Relaxed structures: P4/nmm Ba2OTe(001) on P4/nmm CaHBr(001)

5 cells of Ba2OTe(001) on 9 of CaHBr(001), with [2-10] along [100]; the film is strained by +2.2% and +2.2% in the plane and −0.7% along its normal. The learned potential PET-MAD placed the film on the substrate, for up to three pairs of terminations. DFT then relaxed up to 6 Å on each side of the interface, with the rest of the substrate held and the rest of the film rigid, and the same atoms of each slab alone.

The interface (40 Ba, 54 Br, 54 Ca, 54 H, 20 O and 20 Te atoms), relaxed in r2SCAN+rVV10:
242
Lattice="11.5215 0 0 0 11.5215 0 0 0 56" pbc="T T F"
Br 1.919 0.004 7.492
Br 5.759 0.004 7.492
Br 9.6 0.004 7.492
Br 1.919 3.845 7.492
Br 5.759 3.845 7.492
Br 9.6 3.845 7.492
Br 1.919 7.685 7.492
Br 5.759 7.685 7.492
Br 9.6 7.685 7.492
Ca 3.839 1.923 8.848
Ca 7.68 1.923 8.848
Ca 11.52 1.923 8.848
Ca 3.839 5.763 8.848
Ca 7.68 5.763 8.848
Ca 11.52 5.763 8.848
Ca 3.839 9.604 8.848
Ca 7.68 9.604 8.848
Ca 11.52 9.604 8.848
H -0.001 0.002 10.136
H 3.84 0.002 10.136
H 7.68 0.002 10.136
H 1.914 1.922 10.135
H 5.754 1.922 10.135
H 9.595 1.922 10.135
H -0.001 3.843 10.136
H 3.84 3.843 10.136
H 7.68 3.843 10.136
H 1.914 5.762 10.135
H 5.754 5.762 10.135
H 9.595 5.762 10.135
H -0.001 7.683 10.136
H 3.84 7.683 10.136
H 7.68 7.683 10.136
H 1.914 9.603 10.135
H 5.754 9.603 10.135
H 9.595 9.603 10.135
Ca 1.914 0.002 11.429
Ca 5.755 0.002 11.429
Ca 9.595 0.002 11.429
Ca 1.914 3.843 11.429
Ca 5.755 3.843 11.429
Ca 9.595 3.843 11.429
Ca 1.914 7.683 11.429
Ca 5.755 7.683 11.429
Ca 9.595 7.683 11.429
Br 0 1.92 12.729
Br 3.841 1.92 12.729
Br 7.681 1.92 12.729
Br 0 5.761 12.729
Br 3.841 5.761 12.729
Br 7.681 5.761 12.729
Br 0 9.601 12.729
Br 3.841 9.601 12.729
Br 7.681 9.601 12.729
Br 1.92 0 15.401
Br 5.761 0 15.401
Br 9.601 0 15.401
Br 1.92 3.841 15.401
Br 5.761 3.841 15.401
Br 9.601 3.841 15.401
Br 1.92 7.681 15.401
Br 5.761 7.681 15.401
Br 9.601 7.681 15.401
Ca 0 1.92 16.712
Ca 3.841 1.92 16.712
Ca 7.681 1.92 16.712
Ca 0 5.761 16.712
Ca 3.841 5.761 16.712
Ca 7.681 5.761 16.712
Ca 0 9.601 16.712
Ca 3.841 9.601 16.712
Ca 7.681 9.601 16.712
H 0 0 18.005
H 3.841 0 18.005
H 7.681 0 18.005
H 1.92 1.92 18.005
H 5.761 1.92 18.005
H 9.601 1.92 18.005
H 0 3.841 18.005
H 3.841 3.841 18.005
H 7.681 3.841 18.005
H 1.92 5.761 18.005
H 5.761 5.761 18.005
H 9.601 5.761 18.005
H 0 7.681 18.005
H 3.841 7.681 18.005
H 7.681 7.681 18.005
H 1.92 9.601 18.005
H 5.761 9.601 18.005
H 9.601 9.601 18.005
Ca 1.92 0 19.298
Ca 5.761 0 19.298
Ca 9.601 0 19.298
Ca 1.92 3.841 19.298
Ca 5.761 3.841 19.298
Ca 9.601 3.841 19.298
Ca 1.92 7.681 19.298
Ca 5.761 7.681 19.298
Ca 9.601 7.681 19.298
Br 0 1.92 20.609
Br 3.841 1.92 20.609
Br 7.681 1.92 20.609
Br 0 5.761 20.609
Br 3.841 5.761 20.609
Br 7.681 5.761 20.609
Br 0 9.601 20.609
Br 3.841 9.601 20.609
Br 7.681 9.601 20.609
Br 1.92 0 23.281
Br 5.761 0 23.281
Br 9.601 0 23.281
Br 1.92 3.841 23.281
Br 5.761 3.841 23.281
Br 9.601 3.841 23.281
Br 1.92 7.681 23.281
Br 5.761 7.681 23.281
Br 9.601 7.681 23.281
Ca 3.843 1.917 24.593
Ca 7.682 1.923 24.587
Ca 11.516 1.923 24.591
Ca 0.004 5.764 24.588
Ca 3.837 5.765 24.587
Ca 7.678 5.756 24.59
Ca 0.006 9.597 24.588
Ca 3.835 9.596 24.587
Ca 7.684 9.605 24.593
H 7.684 0.01 25.883
H 1.915 1.918 25.86
H 5.769 1.92 25.886
H 9.597 1.925 25.892
H 3.841 3.846 25.877
H 7.68 3.837 25.894
H 11.518 3.853 25.873
H 1.925 5.769 25.897
H 5.75 5.759 25.872
H 9.603 5.759 25.884
H 0.01 7.676 25.896
H 3.832 7.683 25.901
H 7.681 7.678 25.859
H 1.918 9.592 25.902
H 5.754 9.6 25.878
H 9.618 9.603 25.868
H 0.001 11.518 25.886
H 3.84 11.505 25.87
Ca 1.92 3.836 27.139
Ca 5.767 7.681 27.144
Ca 9.598 7.68 27.14
Ca 1.919 0.004 27.153
Ca 5.749 3.844 27.17
Ca 9.606 3.852 27.181
Ca 1.92 7.676 27.228
Ca 5.758 11.513 27.159
Ca 9.611 11.518 27.167
Br 3.819 1.889 28.47
Br 7.678 1.918 28.52
Br 0.016 1.953 28.497
Br 3.858 5.746 28.543
Br 11.52 5.749 28.545
Br 7.647 5.784 28.498
Br 3.85 9.613 28.542
Br 7.714 9.592 28.463
Br 11.509 9.596 28.542
Ba 0.916 4.019 32.049
Ba 7.84 1.706 32.093
Ba 5.532 6.314 32.051
Ba 10.139 8.625 32.054
Ba 3.225 10.937 32.051
Te 2.069 7.481 32.348
Te 11.283 0.543 32.397
Te 4.397 2.884 32.399
Te 9.004 5.147 32.39
Te 6.662 9.782 32.404
O 0.928 4.018 34.419
O 5.53 6.324 34.424
O 10.139 8.616 34.424
O 3.22 10.93 34.426
O 7.838 1.709 34.471
Ba 5.527 0.558 35.322
Ba 2.07 1.711 35.309
Ba 10.139 2.866 35.319
Ba 6.681 4.015 35.318
Ba 3.229 5.167 35.305
Ba 11.291 6.318 35.306
Ba 7.831 7.472 35.31
Ba 4.377 8.627 35.304
Ba 0.92 9.775 35.305
Ba 8.988 10.925 35.322
O 11.29 0.559 36.188
O 4.378 2.863 36.188
O 8.986 5.168 36.188
O 2.073 7.472 36.188
O 6.682 9.776 36.188
Te 7.836 1.711 38.274
Te 0.923 4.015 38.274
Te 5.532 6.319 38.274
Te 10.141 8.624 38.274
Te 3.228 10.928 38.274
Ba 11.291 0.559 38.617
Ba 4.378 2.864 38.617
Ba 8.986 5.168 38.617
Ba 2.074 7.472 38.617
Ba 6.682 9.777 38.617
Ba 7.832 1.711 41.938
Ba 0.919 4.015 41.938
Ba 5.528 6.319 41.938
Ba 10.137 8.624 41.938
Ba 3.224 10.928 41.938
Te 11.29 0.558 42.281
Te 4.378 2.863 42.281
Te 8.986 5.167 42.281
Te 2.073 7.471 42.281
Te 6.682 9.775 42.281
O 7.835 1.711 44.367
O 0.922 4.015 44.367
O 5.531 6.319 44.367
O 10.14 8.623 44.367
O 3.227 10.928 44.367
Ba 5.523 0.556 45.216
Ba 2.064 1.711 45.222
Ba 10.132 2.861 45.216
Ba 6.672 4.015 45.222
Ba 3.219 5.165 45.216
Ba 11.281 6.32 45.222
Ba 7.828 7.469 45.216
Ba 4.368 8.624 45.222
Ba 0.915 9.774 45.216
Ba 8.977 10.928 45.222
O 11.298 0.566 46.093
O 4.386 2.87 46.093
O 8.994 5.174 46.093
O 2.081 7.479 46.093
O 6.69 9.783 46.093
Te 7.842 1.712 48.146
Te 0.929 4.016 48.146
Te 5.537 6.321 48.146
Te 10.146 8.625 48.146
Te 3.233 10.929 48.146
Ba 11.295 0.561 48.462
Ba 4.383 2.865 48.462
Ba 8.991 5.169 48.462
Ba 2.078 7.473 48.462
Ba 6.687 9.778 48.462

The strained slab of P4/nmm Ba2OTe(001) alone (40 Ba, 20 O and 20 Te atoms), relaxed in r2SCAN+rVV10:
80
Lattice="11.5215 0 0 0 11.5215 0 0 0 30.24" pbc="T T F"
Ba 7.837 1.715 6.918
Ba 0.924 4.019 6.918
Ba 5.533 6.323 6.918
Ba 10.142 8.628 6.918
Ba 3.229 10.932 6.918
Te 11.294 0.562 7.235
Te 4.381 2.867 7.235
Te 8.99 5.171 7.235
Te 2.077 7.475 7.235
Te 6.686 9.779 7.235
O 7.838 1.715 9.282
O 0.924 4.019 9.282
O 5.533 6.325 9.282
O 10.143 8.628 9.282
O 3.229 10.932 9.282
Ba 5.532 0.562 10.162
Ba 2.074 1.712 10.162
Ba 10.14 2.869 10.162
Ba 6.683 4.019 10.163
Ba 3.225 5.17 10.162
Ba 11.289 6.323 10.163
Ba 7.834 7.479 10.161
Ba 4.378 8.626 10.163
Ba 0.924 9.778 10.161
Ba 8.99 10.934 10.162
O 11.291 0.562 11.032
O 4.378 2.866 11.032
O 8.987 5.17 11.032
O 2.074 7.474 11.032
O 6.683 9.779 11.032
Te 7.837 1.713 13.118
Te 0.924 4.018 13.118
Te 5.533 6.322 13.118
Te 10.141 8.626 13.118
Te 3.228 10.931 13.118
Ba 11.291 0.562 13.46
Ba 4.378 2.866 13.46
Ba 8.987 5.171 13.46
Ba 2.074 7.475 13.46
Ba 6.683 9.779 13.46
Ba 7.833 1.713 16.782
Ba 0.92 4.018 16.782
Ba 5.529 6.322 16.782
Ba 10.137 8.626 16.782
Ba 3.224 10.931 16.782
Te 11.291 0.561 17.124
Te 4.378 2.865 17.124
Te 8.987 5.17 17.124
Te 2.074 7.474 17.124
Te 6.683 9.778 17.124
O 7.836 1.713 19.211
O 0.923 4.018 19.211
O 5.532 6.322 19.211
O 10.14 8.626 19.211
O 3.227 10.93 19.211
Ba 5.524 0.559 20.06
Ba 2.064 1.714 20.066
Ba 10.133 2.863 20.06
Ba 6.673 4.018 20.066
Ba 3.22 5.168 20.06
Ba 11.282 6.322 20.066
Ba 7.828 7.472 20.06
Ba 4.369 8.627 20.066
Ba 0.915 9.776 20.06
Ba 8.977 10.931 20.066
O 11.299 0.568 20.937
O 4.386 2.873 20.937
O 8.995 5.177 20.937
O 2.082 7.481 20.937
O 6.691 9.786 20.937
Te 7.842 1.715 22.99
Te 0.929 4.019 22.99
Te 5.538 6.323 22.99
Te 10.147 8.628 22.99
Te 3.234 10.932 22.99
Ba 11.296 0.563 23.305
Ba 4.383 2.867 23.305
Ba 8.992 5.172 23.305
Ba 2.079 7.476 23.305
Ba 6.687 9.78 23.305
